Relaxed structures from a DFT study of interstitial H in amorphous In-Ga-Zn oxide (In:Ga:Zn = 2:2:1)

They can include metastable forms and reference structures, such as a clean host or a free molecule. Learned potentials proposed many of the starting structures, and made any amorphous part.

A periodic cell (Ga28In28O98Zn14), relaxed in r2SCAN:
168
Lattice="12.9176 0 0 0 12.9176 0 0 0 12.9176" pbc="T T T"
O 4.909 0.834 0.195
In 1.188 0.595 0.305
O 1.061 2.683 0.337
O 0.834 11.448 0.267
Ga 8.543 11.571 0.264
Ga 9.184 3.481 0.448
Ga 1.442 6.708 0.486
O 3.892 3.743 0.646
In 9.082 6.564 0.686
In 4.375 5.83 0.78
O 1.938 8.474 0.811
In 12.238 3.9 0.868
Ga 11.835 11.16 0.929
O 11.951 0.15 1.137
O 10.695 2.396 1.072
O 12.614 6.218 1.109
O 9.971 10.792 1.145
O 7.545 12.752 1.291
O 10.165 4.849 1.398
Ga 3.769 9.47 1.384
O 7.699 2.759 1.533
O 4.882 7.907 1.49
Ga 6.691 8.039 1.509
O 4.773 11.191 1.477
Zn 4.128 0.18 1.88
In 2.295 3.522 1.945
O 2.371 5.75 1.915
O 2.262 0.622 2.195
O 7.543 6.49 2.215
O 10.252 7.616 2.257
Zn 9.52 9.367 2.337
Zn 1.141 9.257 2.444
O 7.57 9.359 2.405
O 12.426 10.272 2.487
O 0.318 3.799 2.65
In 6.948 4.35 2.727
Ga 11.851 6.877 2.748
In 6.424 11.086 2.721
O 5.1 5.245 2.774
In 11.439 1.325 2.95
O 2.839 9.98 2.892
In 7.531 1.081 3.033
O 5.478 0.429 3.227
Zn 10.101 4.538 3.298
O 9.539 0.664 3.375
O 0.359 7.766 3.658
O 3.137 2.653 3.79
Ga 1.952 1.199 3.929
In 1.878 6.307 4.022
O 9.937 10.428 3.958
O 10.916 3.018 4.058
O 11.556 5.648 4.129
Zn 8.161 6.885 4.068
O 6.814 2.72 4.231
O 8.408 4.863 4.175
Ga 11.837 10.655 4.152
O 7.608 12.019 4.21
O 0.215 1.743 4.341
Zn 4.976 1.908 4.324
Ga 4.886 6.342 4.262
O 3.521 7.544 4.29
Ga 12.585 3.804 4.448
O 5.592 10.086 4.378
Ga 9.462 12.18 4.491
O 11.787 12.448 4.586
O 6.361 7.253 4.831
In 3.615 9.778 4.837
O 1.345 4.522 4.991
O 9.409 7.464 5.343
O 1.883 0.241 5.542
Zn 3.118 3.591 5.638
O 4.453 5.119 5.645
O 11.749 9.69 5.703
O 1.734 9.895 5.713
In 8.166 3.526 5.802
In 9.441 9.425 5.77
In 6.309 11.485 5.809
Ga 0.011 0.411 5.854
Zn 10.592 5.942 5.941
In 0.285 8.267 6.042
O 4.359 1.917 6.139
O 1.678 6.743 6.245
O 4.315 11.507 6.249
O 9.526 11.735 6.275
O 11.944 4.165 6.408
O 9.475 2.064 6.53
Ga 6.222 8.031 6.479
O 6.887 0.441 6.602
O 7.351 9.521 6.678
O 9.229 4.922 7.028
In 3.369 0.227 7.085
O 6.479 3.596 7.157
In 0.771 4.994 7.229
Ga 5.394 5.104 7.241
O 11.793 6.998 7.194
O 4.586 8.653 7.225
O 12.239 1.43 7.271
Ga 5.88 1.855 7.306
Ga 10.972 2.849 7.289
O 0.079 11.817 7.32
O 2.295 3.561 7.395
Ga 1.485 10.576 7.428
Zn 11.145 11.153 7.374
O 6.681 6.464 7.453
In 8.814 0.344 7.606
In 3.016 7.276 7.811
O 10.064 9.55 7.822
O 1.161 8.847 8.048
Ga 8.206 5.755 8.323
Ga 10.661 7.853 8.338
O 4.26 5.705 8.537
O 2.848 11.264 8.46
O 4.803 1.019 8.579
In 8.089 9.46 8.711
O 1.986 0.921 8.771
O 8.954 7.372 8.808
O 7.827 11.603 8.849
O 10.567 12.448 8.837
O 7.68 1.539 8.937
O 1.508 6.149 8.916
Ga 2.117 2.764 9.015
In 12.575 0.291 9.07
O 10.526 3.088 9.098
In 4.467 9.871 9.139
O 0.464 3.677 9.396
In 6.308 0.028 9.574
O 7.773 4.665 9.765
In 0.625 7.785 9.807
Zn 8.683 2.88 9.877
O 3.611 8.103 9.912
O 11.562 8.303 9.88
O 6.398 9.195 9.95
Ga 2.628 12.512 10.061
Zn 9.303 11.771 10.174
O 0.82 11.863 10.236
Ga 11.889 3.193 10.337
Zn 4.482 6.298 10.345
O 4.467 11.687 10.331
O 2.963 3.548 10.463
Zn 1.651 4.983 10.578
O 9.032 9.692 10.749
O 12.119 1.411 10.879
O 1.449 9.191 11.044
Ga 6.839 4.61 11.394
Ga 10.622 8.953 11.363
O 6.025 2.93 11.514
O 0.642 6.364 11.541
O 6.871 12.752 11.483
O 2.633 0.67 11.608
Ga 7.358 9.144 11.557
Ga 0.554 10.658 11.577
Ga 2.983 8.462 11.75
O 11.511 4.222 11.812
O 5.527 5.803 11.808
O 8.952 2.283 11.881
O 9.634 12.339 11.915
In 3.947 2.415 11.952
Zn 11.73 6.146 12.031
O 11.763 10.175 12.121
O 3.053 6.637 12.204
O 10.341 7.364 12.17
In 10.723 1.054 12.395
O 4.042 9.757 12.433
In 5.242 11.641 12.358
In 6.967 1.488 12.725
O 8.126 4.864 12.687
O 7.075 10.492 12.745
O 7.513 7.798 12.757
